Relaxed crystal structures

NbMnSi (Pnma), relaxed in r2SCAN:
{"group": "Pnma", "cell": {"a": 6.351, "b": 3.545, "c": 7.522}, "sites": [["Nb", "4c", 0.0356, 0.25, 0.1737], ["Mn", "4c", 0.137, 0.25, 0.5619], ["Si", "4c", 0.2629, 0.25, 0.8702]]}

NbMnSi (P-62m), relaxed in PBEsol:
{"group": "P-62m", "cell": {"a": 6.363, "c": 3.471}, "sites": [["Nb", "3g", 0.5886, 0, 0.5], ["Mn", "3f", 0.2453, 0, 0], ["Si", "1b", 0, 0, 0.5], ["Si", "2c", "1/3", "2/3", 0]]}

Nb3Mn3AlSi2 (P-62m), relaxed in r2SCAN:
{"group": "P-62m", "cell": {"a": 6.565, "c": 3.626}, "sites": [["Nb", "3g", 0.5789, 0, 0.5], ["Mn", "3f", 0.2531, 0, 0], ["Al", "1b", 0, 0, 0.5], ["Si", "2c", "1/3", "2/3", 0]]}

Nb3CrMn2AlSi2 (Amm2), relaxed in r2SCAN:
{"group": "Amm2", "cell": {"a": 3.626, "b": 11.431, "c": 6.543}, "sites": [["Nb", "2b", 0.5, 0, 0.579], ["Nb", "4e", 0.5, 0.2894, 0.7096], ["Cr", "2a", 0, 0, 0.2602], ["Mn", "4d", 0, 0.1263, 0.8749], ["Al", "2b", 0.5, 0, 0.0037], ["Si", "4d", 0, 0.3325, 0.0009]]}

Nb3Mn3BeSi2 (P-62m), relaxed in r2SCAN:
{"group": "P-62m", "cell": {"a": 6.495, "c": 3.492}, "sites": [["Nb", "3g", 0.5901, 0, 0.5], ["Mn", "3f", 0.2405, 0, 0], ["Be", "1b", 0, 0, 0.5], ["Si", "2c", "1/3", "2/3", 0]]}

Nb3Mn3ZnSi2 (P-62m), relaxed in r2SCAN:
{"group": "P-62m", "cell": {"a": 6.604, "c": 3.56}, "sites": [["Nb", "3g", 0.5819, 0, 0.5], ["Mn", "3f", 0.2548, 0, 0], ["Zn", "1b", 0, 0, 0.5], ["Si", "2c", "1/3", "2/3", 0]]}

Nb3Mn3ZnGeSi (P-6), relaxed in r2SCAN:
{"group": "P-6", "cell": {"a": 6.645, "c": 3.581}, "sites": [["Nb", "3k", 0.5797, 0.9938, 0.5], ["Mn", "3j", 0.2504, 0.9953, 0], ["Zn", "1b", 0, 0, 0.5], ["Si", "1c", "1/3", "2/3", 0], ["Ge", "1e", "2/3", "1/3", 0]]}

Nb6Mn6ZnGaSi4 (P-62m), relaxed in r2SCAN:
{"group": "P-62m", "cell": {"a": 6.604, "c": 7.135}, "sites": [["Nb", "3f", 0.5819, 0, 0], ["Nb", "3g", 0.5815, 0, 0.5], ["Mn", "6i", 0.2548, 0, 0.2478], ["Zn", "1a", 0, 0, 0], ["Ga", "1b", 0, 0, 0.5], ["Si", "4h", "1/3", "2/3", 0.2502]]}

Nb6Mn6Zn2GeSi3 (P-6), relaxed in r2SCAN:
{"group": "P-6", "cell": {"a": 6.624, "c": 7.144}, "sites": [["Nb", "6l", 0.5808, 0.997, 0.2525], ["Mn", "3j", 0.2497, 0.9951, 0], ["Mn", "3k", 0.2552, 1.0002, 0.5], ["Zn", "2g", 0, 0, 0.2514], ["Si", "1c", "1/3", "2/3", 0], ["Ge", "1e", "2/3", "1/3", 0], ["Si", "1d", "1/3", "2/3", 0.5], ["Si", "1f", "2/3", "1/3", 0.5]]}

Nb6Mn6ZnGaSi4 (Pmm2), relaxed in r2SCAN:
{"group": "Pmm2", "cell": {"a": 3.577, "b": 11.422, "c": 6.596}, "sites": [["Nb", "1c", 0.5, 0, 0.5817], ["Nb", "2h", 0.5, 0.2912, 0.7092], ["Nb", "1d", 0.5, 0.5, 0.0817], ["Nb", "2h", 0.5, 0.2096, 0.2097], ["Mn", "1a", 0, 0, 0.2547], ["Mn", "2g", 0, 0.1266, 0.8739], ["Mn", "1b", 0, 0.5, 0.7546], ["Mn", "2g", 0, 0.3719, 0.3719], ["Zn", "1c", 0.5, 0, 0.0006], ["Ga", "1d", 0.5, 0.5, 0.4993], ["Si", "2g", 0, 0.3335, -0.0003], ["Si", "2g", 0, 0.1667, 0.5008]]}

Nb6Mn6ZnGaSi4 (C2/m), relaxed in r2SCAN:
{"group": "C2/m", "cell": {"a": 16.618, "b": 4.854, "c": 6.993, "beta": 114.95}, "sites": [["Nb", "4i", 0.0864, 0, 0.7129], ["Nb", "4i", 0.4134, 0, 0.041], ["Nb", "4i", 0.75, 0, 0.3775], ["Mn", "8j", 0.0866, 0.2501, 0.336], ["Mn", "4e", 0.25, 0.25, 0], ["Zn", "2a", 0, 0, 0], ["Ga", "2d", 0, 0.5, 0.5], ["Si", "4i", 0.1657, 0, 0.1618], ["Si", "4i", 0.3311, 0, 0.3304]]}

Nb6Mn6ZnGaSi4 (P3), relaxed in r2SCAN:
{"group": "P3", "cell": {"a": 6.595, "c": 7.143}, "sites": [["Nb", "3d", 0.5806, 0.9964, 0.997], ["Nb", "3d", 0.5871, 0.9963, 0.5038], ["Mn", "3d", 0.248, 0.996, 0.2512], ["Mn", "3d", 0.2527, 0.0002, 0.7501], ["Zn", "1a", 0, 0, -0.0008], ["Si", "1a", 0, 0, 0.502], ["Si", "1b", "1/3", "2/3", 0.2511], ["Si", "1b", "1/3", "2/3", 0.7498], ["Ga", "1c", "2/3", "1/3", 0.2511], ["Si", "1c", "2/3", "1/3", 0.7499]]}

Nb3Mn3ZnSi2 (P-6), relaxed in r2SCAN:
{"group": "P-6", "cell": {"a": 6.593, "c": 3.56}, "sites": [["Nb", "3k", 0.5868, 0.9923, 0.5], ["Mn", "3j", 0.2489, 0.9989, 0], ["Si", "1b", 0, 0, 0.5], ["Si", "1c", "1/3", "2/3", 0], ["Zn", "1e", "2/3", "1/3", 0]]}

Nb3Mn3ZnSi2 (Pnma), relaxed in r2SCAN:
{"group": "Pnma", "cell": {"a": 6.394, "b": 10.976, "c": 7.62}, "sites": [["Nb", "4c", 0.0302, 0.25, 0.1787], ["Nb", "8d", 0.0353, 0.5785, 0.1674], ["Mn", "4c", 0.1405, 0.25, 0.5554], ["Mn", "8d", 0.1394, 0.5814, 0.5603], ["Zn", "4c", 0.2563, 0.25, 0.8645], ["Si", "8d", 0.2598, 0.5828, 0.8663]]}

Nb3Mn3ZnSi2 (P-62c), relaxed in r2SCAN:
{"group": "P-62c", "cell": {"a": 6.571, "c": 7.155}, "sites": [["Nb", "6g", 0.5896, 0, 0], ["Mn", "6h", 0.2479, 0.9982, 0.25], ["Si", "2a", 0, 0, 0], ["Si", "2c", "1/3", "2/3", 0.25], ["Zn", "2d", "2/3", "1/3", 0.25]]}
